Relaxed crystal structures

Li2PbO3 (C2/m), relaxed in r2SCAN+rVV10:
{"group": "C2/m", "cell": {"a": 5.453, "b": 9.458, "c": 5.28, "beta": 109.79}, "sites": [["Pb", "4g", 0, 0.1673, 0], ["Li", "2b", 0, 0.5, 0], ["Li", "2c", 0, 0, 0.5], ["Li", "4h", 0, 0.6523, 0.5], ["O", "4i", 0.2407, 0, 0.2495], ["O", "8j", 0.2507, 0.3309, 0.2449]]}

CaPb(BO3)2 (R-3), relaxed in r2SCAN+rVV10:
{"group": "R-3", "cell": {"a": 4.943, "c": 16.347}, "sites": [["Ca", "3a", 0, 0, 0], ["Pb", "3b", 0, 0, 0.5], ["B", "6c", 0, 0, 0.2421], ["O", "18f", 0.2722, -0.0118, 0.2444]]}

PbPt2O6 (P-31m), relaxed in r2SCAN+rVV10:
{"group": "P-31m", "cell": {"a": 5.538, "c": 4.257}, "sites": [["Pb", "1a", 0, 0, 0], ["Pt", "2c", "1/3", "2/3", 0], ["O", "6k", 0.3566, 0, 0.2283]]}

PbHfO4 (P2/c), relaxed in r2SCAN+rVV10:
{"group": "P2/c", "cell": {"a": 4.95, "b": 5.856, "c": 5.327, "beta": 90.29}, "sites": [["Hf", "2e", 0, 0.1725, 0.25], ["Pb", "2f", 0.5, 0.6792, 0.25], ["O", "4g", 0.2208, 0.9012, 0.4302], ["O", "4g", 0.2649, 0.3916, 0.4162]]}

PbSnO4 (P2/c), relaxed in r2SCAN+rVV10:
{"group": "P2/c", "cell": {"a": 4.876, "b": 5.839, "c": 5.333, "beta": 91.77}, "sites": [["Sn", "2e", 0, 0.1649, 0.25], ["Pb", "2f", 0.5, 0.6797, 0.25], ["O", "4g", 0.2243, 0.9039, 0.4352], ["O", "4g", 0.261, 0.3932, 0.4145]]}

PbHfO4 (P-421m), relaxed in r2SCAN+rVV10:
{"group": "P-42_1m", "cell": {"a": 4.876, "c": 6.664}, "sites": [["Pb", "2c", 0, 0.5, 0.1281], ["Hf", "2c", 0, 0.5, 0.6198], ["O", "4e", 0.3085, 0.8085, 0.1344], ["O", "4e", 0.3015, 0.8015, 0.6146]]}

PbHfO4 (Pc), relaxed in r2SCAN+rVV10:
{"group": "Pc", "cell": {"a": 5.232, "b": 5.146, "c": 5.505, "beta": 94.79}, "sites": [["Hf", "2a", 0.276, 0.7749, 0.208], ["Pb", "2a", 0.749, 0.7376, 0.7914], ["O", "2a", 0.0665, 0.0223, 0.403], ["O", "2a", 0.9373, 0.433, 0.626], ["O", "2a", 0.4199, 0.4638, 0.4144], ["O", "2a", 0.5317, 0.9703, 0.5263]]}
